Relaxed point defects in In2AlGaAs4 (I-4)

Each is one defect in a periodic cell, named by the atoms that it adds and removes. Nearby atoms may have rearranged, and its site needn't be the most stable one. Unless it was free, the lattice is the bulk crystal's, which may come from another functional.

One As vacancy (Al6As23Ga6In12, charge +3), relaxed in r2SCAN:
47
Lattice="2.9478 -8.8435 -5.8556 2.9478 8.8435 -5.8556 8.8435 -2.9478 5.8556" pbc="T T T"
In 5.881 -2.988 -8.822
As 7.422 -1.372 -7.368
As 4.382 1.361 -7.366
As 4.427 -4.575 -7.32
Al 5.6 -0.349 -6.213
Al 5.863 -5.901 -5.853
In 8.812 -2.967 -5.8
In 2.936 2.917 -5.805
As 4.547 -7.385 -4.423
As 7.215 -4.463 -4.387
As 13.13 -4.44 -4.412
As 4.561 -1.464 -4.37
As 10.51 -1.511 -4.444
As 4.612 4.407 -4.448
Ga 5.871 -8.818 -2.984
In 2.967 -5.913 -2.973
Ga 5.918 -2.963 -2.981
Ga 11.792 -3.01 -2.951
In 8.867 -5.906 -2.927
In 2.901 0.016 -2.949
In 9.175 -0.27 -2.634
Ga 5.627 3.264 -2.609
As 7.368 -7.575 -1.469
As 4.398 -4.253 -1.501
As 10.31 -4.269 -1.452
As 1.488 -1.627 -1.462
As 7.328 -1.633 -1.451
As 10.321 -10.163 -1.449
As 4.394 1.587 -1.439
As 10.362 1.673 -1.433
As 7.414 4.311 -1.433
In 6.211 -5.621 -0.276
Al 8.883 -8.832 0.001
In 11.783 -5.91 -0.016
Al 2.985 -2.907 -0.012
Al 8.853 -2.941 0.008
In 5.916 0.024 0.037
Al 8.825 2.925 0.035
In 11.782 5.877 -0.023
As 10.18 -7.369 1.463
As 7.547 -4.381 1.534
As 10.138 -1.457 1.475
As 4.272 -1.446 1.457
As 7.527 1.464 1.485
Ga 8.902 -5.905 2.918
In 5.88 -2.88 2.928
Ga 8.834 0.001 2.955

One As vacancy (Al6As23Ga6In12, charge -3), relaxed in r2SCAN:
47
Lattice="2.9478 -8.8435 -5.8556 2.9478 8.8435 -5.8556 8.8435 -2.9478 5.8556" pbc="T T T"
Ga 8.872 -0.038 -8.758
In 6.005 -2.925 -8.74
As 4.439 -4.551 -7.305
As 4.411 1.372 -7.332
As 7.33 -1.185 -7.202
In 8.903 -2.943 -5.94
Al 5.898 5.799 -5.855
Al 5.899 -5.893 -5.824
In 3.029 -2.842 -5.836
In 2.968 2.991 -5.838
In 2.974 8.825 -5.841
In 8.493 2.363 -5.691
Al 6.06 0.548 -5.639
As 4.574 -7.365 -4.365
As 7.232 -4.376 -4.398
As 13.12 -4.409 -4.355
As 10.381 -1.364 -4.385
As 4.695 -1.327 -4.397
As 4.683 4.298 -4.319
Ga 6.045 2.206 -3.279
In 8.606 0.518 -3.136
Ga 11.756 -2.855 -2.955
In 8.854 -5.878 -2.937
In 2.95 -5.829 -2.911
Ga 5.904 -2.901 -2.878
In 2.961 -0.03 -2.873
In 8.833 5.753 -2.938
As 7.291 4.102 -1.563
As 10.327 -10.23 -1.489
As 7.422 -7.53 -1.495
As 10.322 -4.228 -1.463
As 1.477 -1.674 -1.454
As 7.446 -1.506 -1.533
As 4.507 -4.334 -1.398
As 4.394 1.602 -1.408
As 10.345 1.656 -1.433
Al 8.862 -8.872 -0.036
Al 8.776 -2.946 -0.014
In 5.879 -0.043 0.013
Al 8.86 2.997 -0.022
As 7.403 -4.554 1.322
As 10.196 -7.334 1.415
As 4.264 -1.538 1.473
As 10.172 -1.505 1.467
As 7.539 1.479 1.45
Ga 8.809 -5.87 2.881
Ga 8.855 -0.007 2.922

One As vacancy (Al6As23Ga6In12, charge +1), relaxed in r2SCAN:
47
Lattice="2.9478 -8.8435 -5.8556 2.9478 8.8435 -5.8556 8.8435 -2.9478 5.8556" pbc="T T T"
In 5.87 -2.967 -8.824
As 7.441 -1.383 -7.376
As 4.432 -4.567 -7.314
As 4.423 1.348 -7.335
Al 5.683 -0.329 -6.114
Al 5.889 -5.884 -5.839
In 8.868 -2.931 -5.774
In 8.754 2.592 -5.519
As 4.565 4.392 -4.479
As 4.593 -7.374 -4.387
As 7.238 -4.441 -4.373
As 13.117 -4.397 -4.421
As 10.465 -1.412 -4.373
As 4.591 -1.532 -4.321
In 8.743 0.353 -3.276
In 2.936 0.019 -2.962
Ga 5.962 -8.816 -2.947
In 3.012 -5.866 -2.914
In 8.835 -5.911 -2.884
Ga 11.776 -2.944 -2.932
Ga 5.959 -3.024 -2.823
Ga 5.662 3.254 -2.664
As 7.442 -1.468 -1.62
As 10.366 -10.194 -1.463
As 10.326 -4.263 -1.462
As 1.537 -1.638 -1.469
As 10.3 1.657 -1.516
As 7.382 -7.543 -1.41
As 4.415 1.604 -1.439
As 7.417 4.329 -1.44
As 4.519 -4.422 -1.3
Al 8.813 -2.904 -0.091
Al 8.892 -8.883 -0.02
In 11.775 -5.906 0.003
Al 3.02 -2.964 -0.019
In 0.057 -0.018 -0.008
In 5.958 -0.016 -0.006
In 11.703 -0.035 -0.045
Al 8.851 2.926 0.007
As 7.507 -4.446 1.395
As 4.308 -1.471 1.448
As 10.186 -7.382 1.482
As 10.129 -1.485 1.454
As 7.521 1.482 1.486
Ga 8.87 -5.85 2.912
In 5.959 -2.935 2.881
Ga 8.847 0.006 2.934

One As vacancy (Al6As23Ga6In12, charge -1), relaxed in r2SCAN:
47
Lattice="2.9478 -8.8435 -5.8556 2.9478 8.8435 -5.8556 8.8435 -2.9478 5.8556" pbc="T T T"
In 5.994 -3.039 -8.81
As 7.432 -1.358 -7.383
As 4.425 1.396 -7.385
As 4.452 -4.57 -7.311
Al 6.155 0.249 -6.034
In 3.071 -2.813 -5.878
In 8.295 2.379 -5.921
Al 5.887 5.783 -5.892
Al 5.92 -5.88 -5.833
In 8.891 -2.863 -5.788
In 2.932 2.888 -5.815
As 4.587 -7.368 -4.404
As 7.247 -4.39 -4.387
As 4.776 -1.273 -4.448
As 13.157 -4.383 -4.324
As 10.319 -1.229 -4.29
As 4.745 4.195 -4.349
Ga 5.953 -8.884 -2.99
In 2.929 -5.813 -3.016
In 8.868 5.803 -2.973
In 8.848 -5.896 -2.915
Ga 5.925 -2.898 -2.925
Ga 11.725 -2.839 -2.937
In 3.005 -0.013 -2.908
In 8.411 0.512 -2.894
Ga 6.208 2.685 -2.761
As 10.295 -10.217 -1.465
As 7.369 -7.544 -1.505
As 4.451 -4.302 -1.498
As 10.317 -4.233 -1.465
As 1.483 -1.668 -1.486
As 7.4 -1.572 -1.473
As 4.447 1.605 -1.393
As 10.349 1.645 -1.403
As 7.423 4.316 -1.344
Al 8.823 -8.838 -0.025
Al 8.738 -3.036 0.015
In 0.031 -0.014 -0.013
In 5.888 -0.063 0.052
Al 8.914 2.984 0.069
As 7.3 -4.654 1.319
As 10.197 -7.282 1.36
As 4.259 -1.567 1.438
As 10.118 -1.557 1.499
As 7.537 1.465 1.479
Ga 8.794 -5.888 2.872
Ga 8.833 -0.019 2.959

One As vacancy (Al6As23Ga6In12, charge +2, atomic moments summing to 0.4 μB), relaxed in r2SCAN:
47
Lattice="2.9478 -8.8435 -5.8556 2.9478 8.8435 -5.8556 8.8435 -2.9478 5.8556" pbc="T T T"
In 5.875 -2.978 -8.823
As 7.43 -1.381 -7.369
As 4.432 -4.571 -7.314
As 4.409 1.349 -7.345
Al 5.657 -0.329 -6.142
Al 5.881 -5.894 -5.847
In 8.845 -2.954 -5.792
As 4.579 4.388 -4.464
As 4.571 -7.381 -4.404
As 7.226 -4.449 -4.38
As 13.118 -4.411 -4.407
As 10.494 -1.466 -4.414
As 4.579 -1.501 -4.337
Ga 5.91 -8.831 -2.97
In 2.923 0.018 -2.953
In 8.907 0.088 -3.007
In 2.984 -5.889 -2.948
In 8.845 -5.899 -2.904
Ga 5.941 -2.996 -2.894
Ga 11.777 -2.97 -2.928
Ga 5.656 3.242 -2.648
As 10.352 -10.18 -1.456
As 7.386 -7.581 -1.455
As 10.319 -4.271 -1.451
As 1.517 -1.633 -1.462
As 7.39 -1.546 -1.539
As 10.336 1.677 -1.469
As 4.455 -4.335 -1.408
As 4.408 1.592 -1.436
As 7.416 4.314 -1.436
Al 8.837 -2.913 -0.056
Al 8.895 -8.865 -0.009
In 6.007 -5.933 0.027
In 11.787 -5.908 -0.001
Al 2.995 -2.947 -0.013
In 0.025 -0.022 -0.012
In 5.936 -0.007 0.016
In 11.73 -0.044 -0.008
Al 8.84 2.93 0.028
As 10.178 -7.371 1.473
As 7.54 -4.391 1.474
As 4.288 -1.469 1.451
As 10.13 -1.474 1.468
As 7.517 1.473 1.487
Ga 8.887 -5.868 2.919
In 5.916 -2.907 2.914
Ga 8.842 0.011 2.943

One As vacancy (Al6As23Ga6In12, charge -2, atomic moments summing to 0.5 μB), relaxed in r2SCAN:
47
Lattice="2.9478 -8.8435 -5.8556 2.9478 8.8435 -5.8556 8.8435 -2.9478 5.8556" pbc="T T T"
In 5.996 -3.018 -8.803
As 4.402 1.372 -7.377
As 4.441 -4.56 -7.307
As 7.394 -1.32 -7.348
In 3.04 -2.828 -5.859
Al 6.111 0.296 -5.945
Al 5.902 5.775 -5.878
Al 5.891 -5.881 -5.814
In 8.893 -2.882 -5.829
In 8.376 2.313 -5.761
In 2.947 2.929 -5.832
As 4.57 -7.369 -4.379
As 7.236 -4.384 -4.388
As 4.74 -1.311 -4.428
As 13.15 -4.398 -4.34
As 10.336 -1.271 -4.324
As 4.729 4.22 -4.337
In 8.46 0.602 -3.051
Ga 5.95 -8.885 -2.965
In 2.932 -5.822 -2.961
Ga 11.721 -2.852 -2.959
In 8.864 5.791 -2.963
In 8.848 -5.894 -2.926
Ga 5.917 -2.909 -2.889
In 2.997 -0.013 -2.899
Ga 6.175 2.563 -2.853
As 10.312 -10.224 -1.472
As 7.385 -7.539 -1.505
As 10.31 -4.231 -1.466
As 1.495 -1.676 -1.478
As 7.431 -1.505 -1.533
As 4.49 -4.35 -1.43
As 4.405 1.61 -1.372
As 10.342 1.657 -1.425
As 7.378 4.264 -1.4
Al 8.831 -8.856 -0.034
Al 8.754 -2.971 -0.012
In 5.891 -0.054 0.031
In 0.036 -0.024 -0.008
Al 8.903 2.99 0.038
As 7.354 -4.593 1.308
As 10.19 -7.31 1.384
As 4.267 -1.56 1.443
As 10.144 -1.529 1.483
As 7.543 1.47 1.467
Ga 8.801 -5.872 2.869
Ga 8.843 -0.015 2.947

One As vacancy (Al6As23Ga6In12, charge -4, atomic moments summing to 0.5 μB), relaxed in r2SCAN:
47
Lattice="2.9478 -8.8435 -5.8556 2.9478 8.8435 -5.8556 8.8435 -2.9478 5.8556" pbc="T T T"
In 5.906 -0.007 -11.693
In 6.008 -2.917 -8.756
Ga 8.871 -0.032 -8.736
In 5.888 2.993 -8.73
As 4.443 -4.548 -7.304
As 4.476 1.316 -7.262
As 7.333 -1.204 -7.196
In 8.922 -2.955 -5.937
Al 11.787 -0.028 -5.882
In 2.979 3.007 -5.881
Al 5.884 5.843 -5.866
Al 5.911 -5.91 -5.837
In 3.011 -2.867 -5.812
In 8.419 2.456 -5.604
Al 6.173 0.486 -5.529
As 4.571 -7.362 -4.36
As 7.226 -4.38 -4.397
As 13.117 -4.434 -4.372
As 10.425 -1.414 -4.378
As 4.676 -1.34 -4.404
As 4.653 4.355 -4.352
Ga 6.129 2.309 -3.383
In 8.503 0.375 -3.255
Ga 11.733 2.947 -2.954
In 8.835 -5.883 -2.914
Ga 5.881 -2.898 -2.882
Ga 11.809 -2.864 -2.935
In 2.97 -0.008 -2.881
In 8.845 5.771 -2.942
As 7.301 4.115 -1.579
As 10.324 -10.202 -1.492
As 10.334 -4.236 -1.459
As 1.46 -1.648 -1.465
As 7.433 -1.554 -1.5
As 4.433 1.641 -1.454
As 10.272 1.588 -1.499
As 7.378 -7.498 -1.441
As 4.485 -4.299 -1.406
Al 8.861 2.978 -0.052
Al 8.795 -2.955 0.006
In 5.88 -0.025 -0.01
As 7.435 -4.538 1.342
As 10.182 -7.359 1.437
As 4.272 -1.512 1.472
As 10.189 -1.483 1.454
As 7.529 1.491 1.451
Ga 8.864 0.005 2.914

One Ga vacancy (Al6As24Ga5In12, charge -3), relaxed in r2SCAN:
47
Lattice="2.9478 -8.8435 -5.8556 2.9478 8.8435 -5.8556 8.8435 -2.9478 5.8556" pbc="T T T"
In 5.983 -3.003 -8.89
Ga 8.845 -0.045 -8.782
In 5.886 2.944 -8.74
As 4.456 -4.569 -7.324
As 7.381 -1.377 -7.315
As 4.421 1.314 -7.262
Al 5.932 -5.991 -5.897
In 8.95 -3.031 -5.919
In 14.73 -2.961 -5.846
In 2.985 -2.943 -5.848
Al 6.01 0.023 -5.824
In 8.766 2.848 -5.793
In 3.003 3.067 -5.818
Al 5.78 5.863 -5.82
As 4.556 -7.37 -4.367
As 7.209 -4.422 -4.418
As 13.111 -4.437 -4.371
As 10.475 -1.476 -4.39
As 4.584 -1.438 -4.382
As 7.078 1.569 -4.281
As 4.702 4.312 -4.302
In 8.851 -5.897 -2.957
In 8.772 0.045 -3.038
Ga 5.894 -2.955 -2.921
Ga 11.818 -2.929 -2.922
Ga 11.75 2.953 -2.933
In 3.002 0.092 -2.838
In 8.779 5.811 -2.827
As 4.538 1.763 -1.556
As 7.243 4.109 -1.59
As 10.33 -10.166 -1.479
As 7.379 -7.518 -1.471
As 10.32 -4.264 -1.454
As 1.464 -1.604 -1.498
As 7.359 -1.595 -1.457
As 10.273 1.613 -1.483
As 4.413 -4.259 -1.423
Al 8.801 3.035 -0.069
Al 8.849 -8.858 -0.013
Al 8.826 -2.928 0.001
In 5.791 0.053 -0.034
As 7.488 -4.417 1.442
As 10.195 -1.458 1.44
As 7.535 1.478 1.422
As 10.166 -7.367 1.462
As 4.273 -1.52 1.465
Ga 8.861 0.013 2.904

One Ga vacancy (Al6As24Ga5In12, charge -2, atomic moments summing to 0.6 μB), relaxed in r2SCAN:
47
Lattice="2.9478 -8.8435 -5.8556 2.9478 8.8435 -5.8556 8.8435 -2.9478 5.8556" pbc="T T T"
In 5.893 -0.01 -11.689
In 5.972 -3.013 -8.801
Ga 8.845 -0.045 -8.782
In 5.891 2.948 -8.755
As 4.444 -4.587 -7.305
As 7.401 -1.37 -7.291
As 4.416 1.309 -7.292
Al 5.944 -6 -5.893
In 8.959 -3.045 -5.913
Al 11.793 -0.013 -5.858
In 2.977 -2.936 -5.845
Al 5.963 0.019 -5.838
In 8.789 2.877 -5.812
In 2.967 2.99 -5.837
Al 5.869 5.876 -5.846
As 4.565 -7.373 -4.365
As 7.218 -4.428 -4.428
As 13.125 -4.449 -4.368
As 10.45 -1.465 -4.384
As 4.576 -1.436 -4.381
As 4.661 4.336 -4.38
As 7.073 1.593 -4.331
In 8.845 -5.902 -2.957
In 8.759 0.071 -2.986
Ga 5.911 -2.948 -2.949
Ga 11.797 -2.94 -2.921
Ga 11.764 2.953 -2.931
In 3.012 0.083 -2.818
In 8.785 5.814 -2.82
As 4.545 1.786 -1.585
As 7.243 4.102 -1.608
As 10.329 -10.169 -1.468
As 7.376 -7.526 -1.468
As 4.442 -4.262 -1.456
As 10.311 -4.268 -1.455
As 1.464 -1.618 -1.472
As 7.346 -1.587 -1.458
As 10.28 1.633 -1.465
Al 8.822 -2.93 0
In 5.791 0.073 -0.047
Al 8.791 3.034 -0.05
As 7.529 1.474 1.422
As 10.167 -7.365 1.462
As 7.491 -4.412 1.452
As 4.295 -1.506 1.47
As 10.181 -1.48 1.463
Ga 8.851 0.011 2.91

One Al vacancy (Al5As24Ga6In12, charge -3), relaxed in r2SCAN:
47
Lattice="2.9478 -8.8435 -5.8556 2.9478 8.8435 -5.8556 8.8435 -2.9478 5.8556" pbc="T T T"
In 5.907 -0.002 -11.684
In 5.994 -2.875 -8.716
Ga 8.799 -0.098 -8.74
In 5.807 2.865 -8.7
As 4.434 -4.543 -7.306
As 7.244 -1.156 -7.179
As 4.536 1.163 -7.168
In 8.778 -2.881 -5.951
Al 5.895 -5.907 -5.858
In 3.003 2.892 -5.944
Al 5.894 5.862 -5.864
In 3.024 -2.885 -5.751
In 8.763 2.868 -5.77
As 7.031 1.321 -4.555
As 4.748 -1.339 -4.532
As 4.578 -7.368 -4.369
As 7.215 -4.407 -4.403
As 13.113 -4.408 -4.355
As 10.437 -1.461 -4.415
As 4.56 4.416 -4.391
Ga 5.795 -2.916 -2.98
In 3.032 -0.083 -3.003
In 8.759 0.083 -3.021
Ga 5.982 2.893 -3.001
In 8.834 -5.867 -2.913
Ga 11.824 -2.83 -2.883
Ga 11.788 2.938 -2.926
As 10.326 -10.16 -1.458
As 7.355 -7.515 -1.472
As 4.418 -4.308 -1.457
As 1.483 -1.618 -1.466
As 7.373 -1.636 -1.496
As 4.422 1.629 -1.484
As 10.297 1.618 -1.463
As 7.37 4.272 -1.456
As 10.345 -4.267 -1.45
Al 8.824 -8.828 -0.005
Al 8.848 -2.94 -0.018
In 5.909 -0.002 -0.034
Al 8.863 2.971 0.011
As 7.518 -4.433 1.44
As 4.286 -1.484 1.441
As 10.178 -7.377 1.467
As 10.187 -1.479 1.462
As 7.52 1.482 1.464
In 5.905 -2.959 2.924
Ga 8.876 0.008 2.928

One Al vacancy (Al5As24Ga6In12, charge -2, atomic moments summing to 0.6 μB), relaxed in r2SCAN:
47
Lattice="2.9478 -8.8435 -5.8556 2.9478 8.8435 -5.8556 8.8435 -2.9478 5.8556" pbc="T T T"
In 5.906 -0.001 -11.688
Ga 8.813 -0.069 -8.764
In 5.957 -2.893 -8.746
In 5.853 2.895 -8.732
As 4.423 -4.534 -7.309
As 4.518 1.197 -7.25
As 7.251 -1.174 -7.249
Al 5.904 -5.895 -5.879
In 8.77 -2.873 -5.899
Al 11.766 0.006 -5.862
In 3.01 2.886 -5.878
Al 5.892 5.857 -5.866
In 3.02 -2.889 -5.733
In 8.771 2.875 -5.744
As 4.738 -1.335 -4.541
As 7.047 1.334 -4.543
As 4.592 -7.357 -4.388
As 7.2 -4.399 -4.398
As 13.102 -4.419 -4.376
As 10.425 -1.449 -4.397
As 4.582 4.402 -4.377
Ga 5.787 -2.903 -2.972
In 3.036 -0.095 -2.993
In 8.756 0.092 -2.998
Ga 5.997 2.889 -2.979
In 8.832 -5.873 -2.912
Ga 11.807 -2.887 -2.904
Ga 11.79 2.933 -2.914
As 10.325 -10.158 -1.459
As 7.341 -7.506 -1.462
As 1.48 -1.621 -1.456
As 7.373 -1.638 -1.503
As 4.43 1.63 -1.492
As 10.316 1.599 -1.451
As 4.437 -4.31 -1.448
As 10.343 -4.276 -1.448
As 7.358 4.288 -1.444
Al 8.852 -2.937 -0.018
In 5.905 -0.004 -0.033
Al 8.853 2.957 0.008
As 7.534 -4.429 1.446
As 4.286 -1.489 1.438
As 10.161 -7.378 1.46
As 10.192 -1.49 1.474
As 7.517 1.481 1.464
In 5.905 -2.96 2.926
Ga 8.872 0.011 2.93

One In vacancy (Al6As24Ga6In11, charge -3), relaxed in r2SCAN:
47
Lattice="2.9478 -8.8435 -5.8556 2.9478 8.8435 -5.8556 8.8435 -2.9478 5.8556" pbc="T T T"
In 5.793 -2.876 -8.888
As 7.362 -1.318 -7.368
As 4.421 1.317 -7.362
As 4.443 -4.576 -7.337
In 8.847 -2.928 -5.886
Al 5.888 -0.008 -5.891
Al 5.834 -5.956 -5.802
In 2.951 -2.985 -5.847
In 2.953 2.921 -5.845
As 4.423 -7.569 -4.631
As 13.257 -4.248 -4.598
As 7.222 -4.423 -4.415
As 4.556 -1.453 -4.381
As 10.494 -1.469 -4.415
As 7.218 1.469 -4.398
As 4.573 4.435 -4.395
In 3.041 -5.999 -3.066
Ga 5.839 -8.761 -3.041
Ga 11.844 -3.051 -3.017
In 8.84 -5.905 -2.921
Ga 5.89 -2.962 -2.936
In 8.874 -0.003 -2.927
Ga 5.891 2.956 -2.92
In 2.851 -0.094 -2.809
As 7.347 -7.528 -1.467
As 4.409 -4.308 -1.486
As 10.32 -4.268 -1.45
As 7.368 -1.626 -1.451
As 4.403 1.623 -1.459
As 7.401 4.277 -1.465
As 10.323 1.637 -1.442
As 10.495 -10.3 -1.257
As 1.303 -1.494 -1.242
Al 8.9 -8.881 -0.096
Al 2.901 -2.924 -0.086
In 5.925 -5.87 0.013
Al 8.845 -2.956 0.032
In 5.864 -0.007 0.033
Al 8.892 3.004 0.07
As 10.155 -7.402 1.468
As 7.536 -4.42 1.522
As 4.258 -1.523 1.476
As 10.155 -1.474 1.509
As 7.527 1.475 1.456
Ga 8.965 -5.861 3.012
In 5.986 -2.839 3.03
Ga 8.738 -0.043 3.018

One In vacancy (Al6As24Ga6In11, charge -2, atomic moments summing to 0.6 μB), relaxed in r2SCAN:
47
Lattice="2.9478 -8.8435 -5.8556 2.9478 8.8435 -5.8556 8.8435 -2.9478 5.8556" pbc="T T T"
In 5.8 -2.855 -8.898
As 7.36 -1.319 -7.366
As 4.423 1.311 -7.366
As 4.468 -4.557 -7.333
In 8.84 -2.933 -5.882
Al 5.883 -0.008 -5.888
In 2.965 2.929 -5.865
Al 5.847 -5.952 -5.791
In 2.953 -2.98 -5.849
As 4.414 -7.563 -4.648
As 13.255 -4.225 -4.619
As 7.224 -4.422 -4.405
As 4.562 -1.463 -4.384
As 10.476 -1.487 -4.389
As 7.213 1.467 -4.4
As 4.563 4.436 -4.392
In 3.046 -6.006 -3.05
Ga 5.824 -8.762 -3.025
Ga 11.849 -3.061 -3.004
In 8.849 -5.898 -2.915
Ga 5.887 -2.961 -2.927
In 8.859 0.002 -2.921
Ga 5.888 2.951 -2.921
In 2.875 -0.084 -2.828
As 7.368 -7.544 -1.477
As 4.402 -4.304 -1.483
As 7.367 -1.627 -1.451
As 4.406 1.628 -1.458
As 10.408 -10.234 -1.352
As 10.322 -4.269 -1.446
As 10.317 1.636 -1.444
As 7.385 4.255 -1.448
As 1.322 -1.491 -1.271
Al 8.872 -8.865 0.003
In 5.915 -5.886 0.011
Al 8.844 -2.955 0.025
Al 2.902 -2.925 -0.047
In 5.869 -0.006 0.023
Al 8.901 2.993 0.087
As 10.178 -7.386 1.494
As 7.54 -4.44 1.502
As 4.257 -1.5 1.483
As 10.181 -1.481 1.485
As 7.52 1.462 1.469
Ga 8.942 -5.863 3.018
In 5.952 -2.916 2.998
Ga 8.825 -0.029 2.989

One interstitial As atom (Al6As25Ga6In12, charge +1), relaxed in r2SCAN:
49
Lattice="2.9478 -8.8435 -5.8556 2.9478 8.8435 -5.8556 8.8435 -2.9478 5.8556" pbc="T T T"
In 5.923 -2.919 -8.811
In 5.871 2.969 -8.777
As 7.386 -1.265 -7.375
As 4.455 -4.558 -7.348
As 4.414 1.34 -7.319
Al 5.822 -5.916 -5.856
In 14.728 -2.948 -5.856
In 8.873 -2.846 -5.91
Al 5.926 0.032 -5.896
In 3.012 -2.963 -5.845
As 8.317 -6.45 -5.266
As 4.526 -7.346 -4.394
As 13.12 -4.415 -4.4
As 7.207 -4.26 -4.42
As 4.611 -1.444 -4.407
As 10.495 -1.442 -4.4
As 7.245 1.491 -4.426
As 4.565 4.444 -4.426
Ga 5.918 -8.78 -2.99
Ga 11.823 -2.919 -2.966
In 2.877 -0.071 -2.995
In 8.879 0.047 -2.965
Ga 5.932 2.987 -3.016
Ga 5.817 -2.891 -2.872
In 8.836 5.867 -2.921
In 8.853 -5.835 -2.661
As 4.435 1.613 -1.63
As 10.301 -10.181 -1.453
As 7.456 -1.66 -1.532
As 1.458 -1.624 -1.464
As 10.339 1.648 -1.488
As 7.356 4.275 -1.462
As 7.343 -7.528 -1.419
As 4.41 -4.266 -1.449
As 10.419 -4.211 -1.407
Al 8.869 -8.83 0.004
In 5.907 -5.866 0.013
Al 2.93 -2.942 -0.019
Al 8.871 -2.942 0.011
In 5.932 -0.233 -0.019
In 11.795 0.027 -0.018
Al 8.878 2.965 -0.034
As 10.186 -7.34 1.446
As 7.537 -4.399 1.451
As 4.245 -1.507 1.473
As 10.172 -1.433 1.456
As 7.63 1.455 1.455
Ga 8.851 -5.883 2.899
Ga 8.874 -0.066 2.999

One interstitial As atom (Al6As25Ga6In12, charge +3), loosely relaxed in r2SCAN:
49
Lattice="2.9478 -8.8435 -5.8556 2.9478 8.8435 -5.8556 8.8435 -2.9478 5.8556" pbc="T T T"
In 5.889 0.031 -11.675
In 5.932 -2.982 -8.794
As 7.563 -1.439 -7.434
As 4.437 -4.526 -7.317
As 4.536 1.315 -7.315
Al 6.116 -0.148 -6.062
Al 5.889 -5.841 -5.884
In 8.943 -2.93 -5.774
As 4.655 -7.395 -4.431
As 7.263 -4.414 -4.421
As 13.173 -4.417 -4.35
As 4.663 -1.407 -4.399
As 10.583 -1.447 -4.369
As 7.298 1.432 -4.421
As 4.64 4.363 -4.398
As 4.722 1.321 -4.265
Ga 6.009 -8.841 -2.988
In 3.053 -5.887 -2.982
In 8.86 -5.898 -2.921
Ga 11.836 -2.972 -2.895
Ga 6.005 -2.935 -2.917
In 8.909 -0.09 -2.889
In 2.707 -0.156 -2.778
Ga 6.066 3.154 -2.75
As 10.377 -10.15 -1.468
As 7.405 -7.534 -1.455
As 10.329 -4.253 -1.473
As 4.463 -4.232 -1.527
As 4.45 1.584 -1.504
As 10.287 1.67 -1.514
As 7.433 -1.641 -1.437
As 7.55 4.381 -1.36
As 1.365 -1.771 -1.331
In 5.964 -5.816 -0.107
In 11.747 0.061 -0.117
Al 8.914 -8.822 -0.016
In 11.784 -5.85 -0.031
Al 3.037 -2.989 0.002
Al 8.894 -2.962 0.013
In 5.968 -0.028 -0.014
Al 8.905 2.943 0.067
As 4.343 -1.488 1.428
As 10.238 -7.369 1.464
As 7.565 -4.435 1.451
As 10.211 -1.446 1.466
As 7.532 1.478 1.459
Ga 8.858 -5.939 2.872
In 6.001 -2.902 2.886
Ga 8.864 0.038 2.938

One interstitial As atom (Al6As25Ga6In12, charge -1), loosely relaxed in r2SCAN:
49
Lattice="2.9478 -8.8435 -5.8556 2.9478 8.8435 -5.8556 8.8435 -2.9478 5.8556" pbc="T T T"
In 5.778 -2.915 -8.82
Ga 8.818 -0.01 -8.788
In 5.864 2.935 -8.742
As 7.271 -1.336 -7.41
As 4.386 1.248 -7.36
As 4.394 -4.567 -7.302
In 8.801 -2.83 -5.871
Al 11.767 0.013 -5.865
Al 5.851 -5.871 -5.81
In 2.95 -2.916 -5.84
Al 5.954 0.06 -5.819
In 3.036 2.886 -5.803
Al 5.893 5.843 -5.842
As 8.229 0.53 -4.868
As 6.393 2.312 -4.855
As 4.54 -7.359 -4.378
As 7.225 -4.373 -4.42
As 13.074 -4.419 -4.437
As 10.519 -1.506 -4.369
As 4.599 -1.418 -4.4
As 4.474 4.508 -4.33
In 8.888 -5.884 -3.028
Ga 11.799 -2.985 -2.975
Ga 5.878 -2.928 -2.962
In 2.963 -0.005 -2.903
Ga 11.813 2.922 -2.916
In 8.82 5.874 -2.906
Ga 5.763 3.06 -2.724
In 9.014 -0.13 -2.593
As 7.448 -7.498 -1.584
As 10.303 -10.175 -1.456
As 4.458 -4.263 -1.484
As 10.311 -4.277 -1.478
As 7.328 -1.689 -1.368
As 1.492 -1.64 -1.447
As 4.37 1.609 -1.351
As 10.427 1.636 -1.356
As 7.35 4.311 -1.384
In 5.987 -5.908 -0.018
Al 8.849 -2.995 0.036
In 0.005 -0.006 -0.002
Al 8.849 2.936 -0.023
In 5.874 -0.03 0.065
As 7.567 1.448 1.425
As 10.172 -7.365 1.461
As 7.525 -4.443 1.515
As 4.245 -1.507 1.487
As 10.175 -1.491 1.484
Ga 8.841 -0.017 2.943

One interstitial As atom (Al6As25Ga6In12, charge -3), loosely relaxed in r2SCAN:
49
Lattice="2.9478 -8.8435 -5.8556 2.9478 8.8435 -5.8556 8.8435 -2.9478 5.8556" pbc="T T T"
In 5.925 -2.949 -8.824
In 5.814 2.972 -8.826
As 4.439 -4.59 -7.401
As 7.398 -1.338 -7.318
As 4.406 1.311 -7.337
Al 5.869 -5.93 -5.911
In 8.9 -2.995 -5.856
Al 5.925 0.024 -5.873
In 8.792 3.037 -5.791
Al 5.904 5.836 -5.814
As 13.102 -4.498 -4.459
As 7.144 -4.422 -4.472
As 4.591 -1.538 -4.522
As 4.524 -7.376 -4.424
As 10.486 -1.443 -4.409
As 7.219 1.493 -4.353
As 4.581 4.358 -4.38
As 10.259 -7.015 -3.938
Ga 5.828 -2.994 -3.062
Ga 5.885 -8.843 -2.954
Ga 11.804 -2.981 -2.993
Ga 5.888 2.937 -2.875
In 8.854 5.849 -2.905
In 8.899 0.062 -2.811
In 8.587 -5.623 -2.685
In 3.335 -0.266 -2.636
As 10.58 1.828 -1.661
As 7.186 -1.652 -1.609
As 10.344 -10.135 -1.533
As 4.375 -4.283 -1.515
As 7.25 -7.487 -1.392
As 10.247 -4.029 -1.401
As 1.53 -1.703 -1.42
As 7.442 4.171 -1.413
As 4.558 1.609 -1.307
In 11.763 -5.836 -0.203
Al 8.841 -8.829 -0.075
Al 8.942 -2.485 0.049
Al 8.838 2.643 0.041
In 11.695 -0.151 0.123
In 6.114 0.129 0.217
As 8.98 0.068 0.205
As 10.201 -7.306 1.311
As 7.581 -4.206 1.301
As 4.303 -1.474 1.468
As 10.539 -1.842 1.902
Ga 8.925 -5.708 2.689
Ga 8.941 -0.039 2.733
In 8.825 -2.981 5.783
